Relaxed structures: Pm-3m SrTiO3(110) on F-43m ZnS(110)

1 cell of SrTiO3(110) on 1 of ZnS(110), with [001] along [1-10]; the film is strained by −2.7% and −2.7% in the plane and +1.8% along its normal. The learned potential PET-MAD placed the film on the substrate, for up to three pairs of terminations. DFT then relaxed up to 6 Å on each side of the interface, with the rest of the substrate held and the rest of the film rigid, and the same atoms of each slab alone.

The strained slab of Pm-3m SrTiO3(110) alone (21 O, 7 Sr and 7 Ti atoms), relaxed in r2SCAN+rVV10:
35
Lattice="3.7975 0 0 0 5.3705 0 0 0 33.6" pbc="T T F"
O 0.003 3.978 7.311
O 1.901 0.466 8.134
Ti 0.002 0.026 8.32
Sr 1.901 2.899 8.429
O 0.003 1.729 9.698
O 0.002 4.454 9.89
Sr 1.901 0.261 11.218
Ti 0.002 2.906 11.165
O 1.901 2.995 11.168
O 0.002 1.6 12.551
O 0.002 4.282 12.621
Ti 0.002 0.259 13.987
O 1.901 0.259 13.987
Sr 1.901 2.945 13.987
O 0.002 1.602 15.391
O 0.002 4.287 15.391
Sr 1.901 0.259 16.796
Ti 0.002 2.945 16.796
O 1.901 2.945 16.796
O 0.002 1.602 18.2
O 0.002 4.287 18.2
Ti 0.002 0.259 19.605
O 1.901 0.259 19.605
Sr 1.901 2.945 19.605
O 0.002 1.602 21.009
O 0.002 4.287 21.009
Sr 1.902 0.234 22.373
Ti 0.002 2.882 22.426
O 1.901 2.966 22.42
O 0.004 4.419 23.721
O 0.002 1.696 23.884
Sr 1.901 2.864 25.16
Ti 0.003 5.359 25.284
O 1.903 0.433 25.476
O 0.002 3.94 26.3
